Relaxed point defects in FeYBa2O6 (Fm-3m)

Each is one defect in a periodic cell, named by the atoms that it adds and removes. Nearby atoms may have rearranged, and its site needn't be the most stable one. Unless it was free, the lattice is the bulk crystal's, which may come from another functional.

One O vacancy (Ba16Fe8O47Y8, net moment 0.9 μB), relaxed in r2SCAN:
79
Lattice="-8.1852 0 -8.1852 0 -8.1852 8.1852 -8.1852 8.1852 0" pbc="T T T"
O -7.161 0 -6.346
O -11.414 4.091 -6.318
Ba -9.39 2.049 -6.138
Ba -13.451 6.071 -6.07
O -7.331 -2.221 -4.092
Fe -11.431 0 -4.099
O -9.55 0 -4.085
Y -7.322 0 -4.097
O -5.105 0 -4.07
O -11.414 1.872 -4.094
O -7.331 2.221 -4.092
Fe -15.521 4.093 -4.093
O -13.633 4.093 -4.093
Y -11.406 4.093 -4.093
O -9.198 4.093 -4.093
O -11.414 6.313 -4.091
O -7.331 -4.097 -2.228
O -11.49 0 -2.197
O -3.236 0 -2.232
O -7.331 4.097 -2.228
Ba -9.358 -2.057 -2.054
Ba -13.451 2.114 -2.115
Ba -9.358 2.057 -2.054
Ba -5.291 -2.045 -2.042
Ba -5.291 2.045 -2.042
Ba -9.39 6.136 -2.047
O -7.327 0 -1.867
O -11.414 4.094 -1.868
O -7.163 -6.349 0
Fe -11.434 -4.098 0
O -9.548 -4.088 0
Y -7.323 -4.095 0
O -5.106 -4.073 0
O -11.489 -2.19 0
O -3.238 -2.226 0
O -7.325 -1.882 0
Fe -15.597 0 0
Y -11.271 0 0
O -9.209 0 0
Fe -7.304 0 0
O -5.468 0 0
Y -3.274 0 0
O -1.116 0 0
O -7.325 1.882 0
O -11.489 2.19 0
O -3.238 2.226 0
Fe -11.434 4.098 0
O -9.548 4.088 0
Y -7.323 4.095 0
O -5.106 4.073 0
O -7.163 6.349 0
O -3.229 -4.091 1.868
O -7.327 0 1.867
Ba -5.291 -2.045 2.042
Ba -1.205 -2.049 2.047
Ba -5.291 2.045 2.042
Ba -5.266 -6.071 2.115
Ba -9.358 -2.057 2.054
Ba -9.358 2.057 2.054
O -7.331 -4.097 2.228
O -11.49 0 2.197
O -3.236 0 2.232
O -7.331 4.097 2.228
O -3.229 -6.313 4.094
Fe -7.335 -4.093 4.093
O -5.448 -4.093 4.093
Y -3.221 -4.093 4.093
O -1.013 -4.093 4.093
O -7.331 -2.221 4.092
O -3.229 -1.872 4.091
Fe -11.431 0 4.099
O -9.55 0 4.085
Y -7.322 0 4.097
O -5.105 0 4.07
O -7.331 2.221 4.092
Ba -1.205 -6.136 6.138
Ba -5.266 -2.114 6.07
O -3.229 -4.094 6.318
O -7.161 0 6.346
